Relaxed point defects in WNP (P3m1)

Each is one defect in a periodic cell, named by the atoms that it adds and removes. Nearby atoms may have rearranged, and its site needn't be the most stable one. Unless it was free, the lattice is the bulk crystal's, which may come from another functional.

One interstitial H atom (HN24P24W24, charge -1), loosely relaxed in r2SCAN:
73
Lattice="-9.3102 -5.3752 0 0 -10.7505 0 -6.2068 0 8.8528" pbc="T T T"
H -7.754 -15.019 0.041
N -9.316 -10.733 1.005
N -6.207 -10.731 1.007
N -3.108 -10.749 1.002
N -7.76 -8.055 1.001
N -4.652 -8.06 0.997
N -1.545 -8.059 0.996
N -9.339 -5.383 1.007
N -6.173 -5.384 1.01
N -3.102 -5.374 1.002
N -4.661 -2.69 0.997
N -1.558 -2.688 0.997
N -7.755 -13.301 1.088
W -9.306 -14.314 2.226
W -10.862 -11.639 2.221
W -7.761 -11.593 2.236
W -4.66 -11.644 2.219
W -3.103 -8.953 2.219
W -9.322 -8.95 2.222
W -6.203 -8.946 2.224
W -7.758 -6.262 2.218
W -4.646 -6.273 2.222
W -6.21 -3.568 2.229
W -3.107 -3.583 2.22
W -1.559 -0.9 2.215
P -10.852 -13.432 3.755
P -7.758 -13.413 3.768
P -3.105 -10.755 3.751
P -9.326 -10.733 3.773
P -6.198 -10.736 3.764
P -10.871 -8.063 3.762
P -4.651 -8.062 3.762
P -7.77 -8.047 3.755
P -9.312 -5.371 3.755
P -6.203 -5.374 3.762
P -3.105 -5.376 3.767
P -4.658 -2.692 3.76
N -10.831 -13.422 5.414
N -12.419 -10.768 5.434
N -6.206 -10.764 5.423
N -9.318 -10.749 5.437
N -10.87 -8.072 5.427
N -4.654 -8.078 5.425
N -7.787 -8.045 5.415
N -12.409 -5.393 5.413
N -9.31 -5.378 5.423
N -6.201 -5.391 5.431
N -7.752 -2.691 5.432
N -4.655 -2.707 5.424
W -12.398 -14.352 6.608
W -7.76 -11.653 6.648
W -9.318 -8.96 6.647
W -6.222 -8.976 6.611
W -13.965 -6.283 6.642
W -10.864 -6.28 6.645
W -7.757 -6.273 6.649
W -9.308 -3.589 6.645
W -6.201 -3.6 6.65
W -13.968 -11.693 6.665
W -10.868 -11.652 6.652
W -12.42 -8.975 6.651
P -10.869 -13.452 8.178
P -12.439 -10.782 8.193
P -9.312 -10.756 8.186
P -6.195 -10.744 8.18
P -13.966 -8.074 8.186
P -10.867 -8.067 8.185
P -7.754 -8.072 8.177
P -12.427 -5.369 8.181
P -9.313 -5.382 8.185
P -6.186 -5.407 8.191
P -7.756 -2.694 8.184
P -13.966 -13.696 8.262

One interstitial H atom (HN24P24W24, atomic moments summing to 0.9 μB), loosely relaxed in r2SCAN:
73
Lattice="-9.3102 -5.3752 0 0 -10.7505 0 -6.2068 0 8.8528" pbc="T T T"
H -7.752 -15.011 0.004
N -3.11 -10.751 1.001
N -9.314 -10.736 1.005
N -6.205 -10.735 1.006
N -7.761 -8.056 1.001
N -4.651 -8.062 0.996
N -1.546 -8.057 1
N -9.341 -5.382 1.004
N -6.174 -5.384 1.004
N -3.1 -5.374 0.997
N -4.659 -2.691 1
N -1.556 -2.685 0.996
N -7.76 -13.3 1.092
W -9.309 -14.317 2.229
W -10.863 -11.638 2.221
W -7.762 -11.59 2.24
W -4.659 -11.644 2.221
W -9.322 -8.952 2.22
W -3.105 -8.953 2.216
W -6.203 -8.947 2.22
W -7.755 -6.261 2.213
W -4.646 -6.272 2.214
W -6.207 -3.568 2.232
W -3.105 -3.582 2.219
W -1.559 -0.898 2.216
P -10.854 -13.434 3.754
P -7.759 -13.413 3.77
P -9.33 -10.735 3.776
P -6.195 -10.732 3.769
P -3.106 -10.749 3.755
P -10.868 -8.063 3.763
P -4.653 -8.064 3.759
P -7.77 -8.049 3.751
P -9.309 -5.375 3.759
P -6.198 -5.374 3.761
P -3.109 -5.374 3.764
P -4.657 -2.692 3.762
N -10.837 -13.433 5.415
N -12.433 -10.762 5.433
N -9.328 -10.757 5.441
N -6.206 -10.754 5.431
N -10.865 -8.074 5.428
N -7.783 -8.053 5.412
N -4.655 -8.082 5.423
N -12.406 -5.38 5.419
N -9.302 -5.386 5.427
N -6.183 -5.39 5.431
N -7.755 -2.69 5.434
N -4.656 -2.704 5.427
W -12.393 -14.337 6.613
W -13.963 -11.704 6.65
W -7.765 -11.652 6.645
W -9.317 -8.964 6.647
W -6.233 -8.959 6.619
W -13.963 -6.282 6.64
W -10.86 -6.283 6.641
W -7.746 -6.285 6.648
W -9.309 -3.589 6.645
W -10.881 -11.66 6.652
W -12.42 -8.972 6.651
W -6.202 -3.599 6.65
P -10.864 -13.455 8.186
P -12.439 -10.775 8.194
P -9.32 -10.762 8.186
P -6.207 -10.756 8.179
P -13.968 -8.072 8.188
P -10.866 -8.069 8.186
P -7.761 -8.073 8.186
P -12.413 -5.378 8.177
P -9.306 -5.387 8.182
P -6.184 -5.405 8.192
P -7.758 -2.694 8.184
P -13.969 -13.671 8.278

One interstitial H atom (HN52P52W52, charge +1), relaxed in r2SCAN:
157
Lattice="-10.8619 -8.0628 0 1.5517 -2.6876 -13.2793 0 -10.7505 8.8528" pbc="T T T"
N -9.289 -10.763 -12.284
N -4.657 -8.066 -12.273
W -7.742 -11.655 -11.063
W -6.205 -8.96 -11.058
W -1.555 -6.271 -11.058
W -0.001 -3.61 -11.072
P -7.749 -13.447 -9.516
P -9.272 -10.772 -9.513
P -6.194 -10.755 -9.515
P -4.652 -8.066 -9.515
P -1.553 -8.065 -9.517
P -3.113 -5.384 -9.515
P 0 -5.393 -9.512
N -9.305 -10.754 -7.852
N -9.309 -16.124 -7.849
N -7.757 -13.44 -7.848
N -4.657 -13.439 -7.849
N -6.205 -10.752 -7.848
N -3.104 -10.75 -7.848
N -7.758 -8.064 -7.846
N -4.656 -8.065 -7.847
N -1.554 -8.061 -7.849
N -3.107 -5.378 -7.848
N -0.001 -5.375 -7.848
W -7.758 -17.02 -6.632
W -9.309 -14.332 -6.631
W -6.207 -14.335 -6.632
W -7.754 -11.648 -6.631
W -4.655 -11.647 -6.632
W -1.552 -11.645 -6.636
W -9.308 -8.958 -6.634
W -6.205 -8.96 -6.63
W -3.103 -8.957 -6.632
W 0 -8.953 -6.635
W -4.656 -6.271 -6.631
W -1.554 -6.269 -6.631
W 0 -3.583 -6.634
P -7.759 -18.813 -5.096
P -9.31 -16.123 -5.092
P -6.208 -16.126 -5.089
P -7.758 -13.438 -5.09
P -4.656 -13.44 -5.092
P -1.556 -13.441 -5.101
P -9.309 -10.751 -5.093
P -6.205 -10.752 -5.088
P -3.102 -10.751 -5.094
P 0 -10.743 -5.101
P -7.758 -8.063 -5.091
P -4.655 -8.063 -5.089
P -1.552 -8.06 -5.091
P -3.106 -5.375 -5.089
P -0.001 -5.373 -5.09
P -1.553 -2.688 -5.093
N -7.753 -18.811 -3.424
N -9.31 -16.12 -3.423
N -6.211 -16.127 -3.42
N -3.11 -16.13 -3.422
N -1.574 -13.451 -3.431
N -7.76 -13.438 -3.422
N -4.661 -13.441 -3.423
N -9.31 -10.752 -3.424
N -6.206 -10.752 -3.419
N -3.109 -10.748 -3.423
N 0 -10.726 -3.431
N -7.756 -8.064 -3.422
N -4.654 -8.062 -3.42
N -1.553 -8.056 -3.422
N -3.105 -5.374 -3.421
N -0.001 -5.373 -3.421
N -1.553 -2.688 -3.424
W -9.285 -19.694 -2.219
W -7.761 -17.019 -2.205
W -4.659 -17.025 -2.205
W -9.309 -14.328 -2.205
W -6.212 -14.332 -2.206
W -3.121 -14.343 -2.21
W -7.76 -11.647 -2.206
W -4.657 -11.648 -2.205
W -1.575 -11.632 -2.22
W -9.306 -8.96 -2.21
W -6.205 -8.958 -2.206
W -3.103 -8.954 -2.205
W 0 -8.938 -2.21
W -4.655 -6.268 -2.204
W -1.554 -6.264 -2.205
W -3.105 -3.582 -2.206
W 0 -3.58 -2.207
H 0.002 -12.541 -1.955
P -7.743 -18.805 -0.658
P -9.308 -16.113 -0.662
P -6.209 -16.125 -0.664
P -1.59 -13.46 -0.66
P -7.76 -13.435 -0.663
P -4.667 -13.441 -0.662
P -9.31 -10.749 -0.666
P -6.21 -10.75 -0.663
P -3.119 -10.741 -0.659
P 0 -10.706 -0.66
P -7.757 -8.063 -0.666
P -4.657 -8.059 -0.664
P -1.555 -8.049 -0.663
P -6.208 -5.376 -0.663
P -3.106 -5.371 -0.662
P -0.001 -5.369 -0.664
P -1.552 -2.685 -0.669
N -9.309 -16.123 1.005
N -6.208 -16.127 1.004
N -7.758 -13.44 1.005
N -4.658 -13.44 1.005
N -1.558 -13.442 1.001
N -9.306 -10.755 1.004
N -6.205 -10.753 1.005
N -3.102 -10.751 1.005
N 0.001 -10.744 1.001
N -7.753 -8.066 1.004
N -4.653 -8.063 1.005
N -1.552 -8.059 1.005
N -3.105 -5.373 1.007
N 0 -5.373 1.005
N -1.553 -2.694 1.003
W -7.758 -17.02 2.222
W -9.307 -14.333 2.221
W -6.207 -14.335 2.222
W -3.108 -14.336 2.222
W -7.755 -11.65 2.221
W -4.654 -11.648 2.221
W -1.551 -11.645 2.218
W -6.201 -8.959 2.221
W -3.102 -8.957 2.221
W 0.001 -8.953 2.221
W -4.655 -6.272 2.221
W -1.551 -6.268 2.221
W 0.002 -3.584 2.221
P -9.309 -16.124 3.763
P -6.207 -16.126 3.764
P -7.757 -13.441 3.764
P -4.656 -13.44 3.763
P -6.203 -10.753 3.762
P -3.101 -10.751 3.761
P 0.001 -10.749 3.76
P -4.651 -8.064 3.763
P -1.551 -8.06 3.762
P 0.003 -5.378 3.762
N -9.309 -16.125 5.431
N -6.207 -16.127 5.432
N -7.759 -13.439 5.432
N -4.657 -13.441 5.431
N -3.104 -10.752 5.429
N 0.002 -10.752 5.428
N -1.552 -8.06 5.43
W -7.757 -17.021 6.647
W -6.209 -14.334 6.648
W -4.659 -11.648 6.644
W -1.551 -11.646 6.643
W 0.001 -8.957 6.643
P -4.658 -13.438 8.188
P 0.006 -10.753 8.178
